Relaxed structures from a DFT study of Al on Ir's site at the 1/2⟨110⟩ edge dislocation in Ir (Fm-3m)

They can include metastable forms and reference structures, such as a clean host or a free molecule. Learned potentials proposed many of the starting structures, and made any amorphous part.

The defect in the perfect supercell (AlIr287), relaxed in PBEsol with the first 48 atoms held:
288
Lattice="21.6691 0 0 10.8345 19.9043 0 0 0 9.383" pbc="T T T"
Ir 5.417 6.635 0
Ir 8.126 6.635 0
Ir 10.835 6.635 0
Ir 13.543 6.635 0
Ir 9.48 2.212 0.782
Ir 17.606 8.846 0.782
Ir 20.315 8.846 0.782
Ir 23.023 8.846 0.782
Ir 20.315 15.481 0.782
Ir 8.126 4.423 1.564
Ir 10.835 4.423 1.564
Ir 18.96 11.058 1.564
Ir 21.669 11.058 1.564
Ir 9.48 0 2.346
Ir 6.772 6.635 2.346
Ir 9.48 6.635 2.346
Ir 12.189 6.635 2.346
Ir 20.315 13.27 2.346
Ir 16.252 8.846 3.128
Ir 18.96 8.846 3.128
Ir 21.669 8.846 3.128
Ir 24.378 8.846 3.128
Ir 9.48 4.423 3.91
Ir 20.315 11.058 3.91
Ir 5.417 6.635 4.692
Ir 8.126 6.635 4.692
Ir 10.835 6.635 4.692
Ir 13.543 6.635 4.692
Ir 9.48 2.212 5.473
Ir 17.606 8.846 5.473
Ir 20.315 8.846 5.473
Ir 23.023 8.846 5.473
Ir 20.315 15.481 5.473
Ir 8.126 4.423 6.255
Ir 10.835 4.423 6.255
Ir 18.96 11.058 6.255
Ir 21.669 11.058 6.255
Ir 9.48 0 7.037
Ir 6.772 6.635 7.037
Ir 9.48 6.635 7.037
Ir 12.189 6.635 7.037
Ir 20.315 13.27 7.037
Ir 16.252 8.846 7.819
Ir 18.96 8.846 7.819
Ir 21.669 8.846 7.819
Ir 24.378 8.846 7.819
Ir 9.48 4.423 8.601
Ir 20.315 11.058 8.601
Ir 2.706 -0.002 0.001
Ir 5.418 0.002 0.001
Ir 8.127 0 -0.001
Ir 10.834 -0.001 0
Ir 13.542 0.002 0.002
Ir 16.254 -0.001 0.001
Ir 16.252 6.635 0.001
Ir 18.961 6.635 0.001
Ir 21.669 6.635 0.001
Ir 24.378 6.635 0.001
Ir 8.128 13.271 0
Ir 10.832 13.271 0
Ir 16.252 13.27 0
Ir 18.961 13.27 -0.001
Ir 21.669 13.27 0
Ir 24.378 13.269 0
Ir 1.359 2.221 0.784
Ir 4.065 2.212 0.782
Ir 6.772 2.212 0.783
Ir 12.188 2.212 0.783
Ir 14.895 2.212 0.783
Ir 17.601 2.22 0.784
Ir 20.315 2.21 0.779
Ir 6.772 8.846 0.782
Ir 9.48 8.846 0.781
Ir 12.189 8.846 0.783
Ir 14.898 8.845 0.782
Ir 25.732 8.846 0.782
Ir 9.48 15.486 0.781
Ir 12.182 15.486 0.777
Ir 14.895 15.484 0.78
Ir 17.607 15.481 0.782
Ir 23.023 15.48 0.782
Ir 25.735 15.483 0.78
Ir 28.449 15.485 0.778
Ir 2.705 4.418 1.562
Ir 5.418 4.424 1.564
Ir 13.543 4.424 1.564
Ir 16.255 4.417 1.563
Ir 18.962 4.425 1.564
Ir 21.668 4.426 1.564
Ir 8.125 11.056 1.563
Ir 10.836 11.056 1.564
Ir 13.543 11.059 1.563
Ir 16.252 11.058 1.564
Ir 24.378 11.057 1.564
Ir 27.087 11.059 1.563
Ir 10.83 17.693 1.555
Ir 13.537 17.695 1.568
Ir 16.254 17.692 1.567
Ir 18.961 17.692 1.564
Ir 21.668 17.693 1.564
Ir 24.376 17.692 1.567
Ir 27.092 17.695 1.57
Ir 29.798 17.693 1.559
Ir 1.354 0 2.342
Ir 4.061 0 2.344
Ir 6.772 0 2.346
Ir 12.188 0 2.346
Ir 14.899 0 2.344
Ir 17.606 0.001 2.342
Ir 4.062 6.633 2.346
Ir 14.899 6.632 2.346
Ir 17.606 6.635 2.346
Ir 20.315 6.633 2.348
Ir 23.024 6.635 2.346
Ir 12.187 13.273 2.345
Ir 14.898 13.27 2.345
Ir 17.606 13.27 2.345
Ir 23.024 13.269 2.345
Ir 25.733 13.27 2.345
Ir 28.443 13.272 2.346
Ir 31.149 19.898 2.34
Ir 9.48 13.262 2.353
Ir 2.71 2.211 3.131
Ir 5.418 2.211 3.128
Ir 8.126 2.212 3.128
Ir 10.834 2.211 3.128
Ir 13.543 2.211 3.128
Ir 16.25 2.211 3.131
Ir 18.96 2.21 3.123
Ir 21.67 2.211 3.123
Ir 5.418 8.848 3.128
Ir 8.126 8.846 3.127
Ir 10.834 8.846 3.128
Ir 13.542 8.848 3.128
Ir 10.833 15.485 3.13
Ir 13.542 15.481 3.125
Ir 16.252 15.481 3.127
Ir 18.96 15.481 3.127
Ir 21.669 15.481 3.128
Ir 24.377 15.481 3.127
Ir 27.087 15.482 3.126
Ir 29.797 15.485 3.131
Ir 4.064 4.423 3.91
Ir 6.771 4.423 3.91
Ir 12.189 4.423 3.91
Ir 14.897 4.423 3.91
Ir 17.606 4.423 3.91
Ir 20.315 4.417 3.913
Ir 23.024 4.423 3.91
Ir 6.771 11.058 3.909
Ir 9.48 11.064 3.906
Ir 12.189 11.058 3.909
Ir 14.898 11.058 3.909
Ir 17.606 11.059 3.909
Ir 23.024 11.058 3.909
Ir 25.732 11.058 3.909
Ir 12.2 17.692 3.91
Ir 14.903 17.693 3.91
Ir 17.607 17.693 3.909
Ir 20.315 17.693 3.91
Ir 23.023 17.692 3.91
Ir 25.727 17.692 3.91
Ir 28.43 17.693 3.91
Ir 31.149 17.693 3.91
Ir 2.708 -0.001 4.694
Ir 5.418 0 4.692
Ir 8.126 0.001 4.692
Ir 10.835 0 4.692
Ir 13.543 0 4.692
Ir 16.253 0 4.695
Ir 16.253 6.633 4.691
Ir 18.961 6.635 4.692
Ir 21.669 6.635 4.692
Ir 24.377 6.633 4.691
Ir 8.125 13.27 4.697
Ir 10.836 13.271 4.697
Ir 13.545 13.27 4.689
Ir 16.253 13.27 4.691
Ir 18.961 13.27 4.691
Ir 21.669 13.27 4.691
Ir 24.378 13.27 4.691
Ir 27.085 13.27 4.689
Ir 10.833 19.901 4.689
Ir 29.797 19.9 4.69
Ir 1.352 2.209 5.474
Ir 4.062 2.211 5.474
Ir 6.771 2.212 5.474
Ir 12.189 2.211 5.474
Ir 14.897 2.211 5.474
Ir 17.608 2.208 5.474
Ir 20.315 2.219 5.467
Ir 6.771 8.847 5.473
Ir 9.48 8.849 5.471
Ir 12.189 8.846 5.473
Ir 14.896 8.849 5.473
Ir 25.733 8.848 5.473
Ir 9.481 15.487 5.479
Ir 12.19 15.48 5.478
Ir 14.896 15.481 5.475
Ir 17.607 15.481 5.474
Ir 23.023 15.481 5.474
Ir 25.734 15.481 5.475
Ir 28.441 15.481 5.478
Ir 13.538 17.691 6.25
Ir 2.708 4.422 6.257
Ir 5.417 4.424 6.256
Ir 13.543 4.423 6.256
Ir 16.252 4.422 6.256
Ir 18.96 4.425 6.256
Ir 21.67 4.425 6.256
Ir 8.127 11.055 6.255
Ir 10.833 11.056 6.255
Ir 13.541 11.064 6.257
Ir 16.252 11.057 6.256
Ir 24.377 11.057 6.255
Ir 27.09 11.063 6.257
Ir 10.832 17.693 6.26
Ir 16.254 17.693 6.252
Ir 18.962 17.692 6.255
Ir 21.669 17.693 6.256
Ir 24.376 17.693 6.253
Ir 27.093 17.691 6.252
Ir 29.8 17.692 6.265
Ir 4.061 -0.002 7.04
Ir 6.772 0.001 7.037
Ir 12.189 0 7.038
Ir 4.063 6.636 7.037
Ir 14.898 6.636 7.037
Ir 17.606 6.635 7.037
Ir 20.315 6.635 7.038
Ir 23.023 6.635 7.037
Ir 9.48 13.271 7.04
Ir 12.194 13.261 7.036
Ir 14.9 13.269 7.037
Ir 17.607 13.269 7.037
Ir 23.023 13.27 7.036
Ir 25.73 13.269 7.037
Ir 28.436 13.26 7.035
Ir 12.182 19.9 7.042
Ir 25.735 19.902 7.04
Ir 28.448 19.9 7.043
Ir 31.15 19.9 7.039
Ir 2.706 2.21 7.821
Ir 5.417 2.212 7.819
Ir 8.126 2.212 7.819
Ir 10.834 2.211 7.82
Ir 13.544 2.211 7.819
Ir 16.254 2.209 7.821
Ir 18.963 2.21 7.819
Ir 21.668 2.211 7.82
Ir 5.417 8.846 7.819
Ir 8.126 8.846 7.818
Ir 10.834 8.846 7.819
Ir 13.543 8.846 7.819
Ir 10.832 15.486 7.822
Ir 13.542 15.483 7.818
Ir 16.253 15.479 7.818
Ir 18.961 15.482 7.82
Ir 21.668 15.482 7.82
Ir 24.377 15.48 7.819
Ir 27.089 15.483 7.819
Ir 29.797 15.483 7.821
Ir 4.064 4.423 8.601
Ir 6.772 4.423 8.601
Ir 12.189 4.423 8.601
Ir 14.898 4.423 8.601
Ir 17.607 4.425 8.6
Ir 20.315 4.42 8.601
Ir 23.023 4.426 8.6
Ir 6.772 11.055 8.602
Ir 9.48 11.062 8.601
Ir 12.189 11.056 8.603
Ir 14.897 11.058 8.602
Ir 17.606 11.058 8.601
Ir 23.023 11.058 8.601
Ir 25.731 11.058 8.602
Ir 12.185 17.693 8.601
Ir 14.905 17.693 8.6
Ir 17.597 17.693 8.601
Ir 20.315 17.693 8.601
Ir 23.033 17.693 8.601
Ir 25.725 17.692 8.603
Ir 28.444 17.693 8.602
Al 31.15 17.693 8.601
Ir 13.541 13.272 9.382
Ir 27.089 13.271 9.382
Ir 10.833 19.902 9.382
Ir 29.798 19.9 9.381
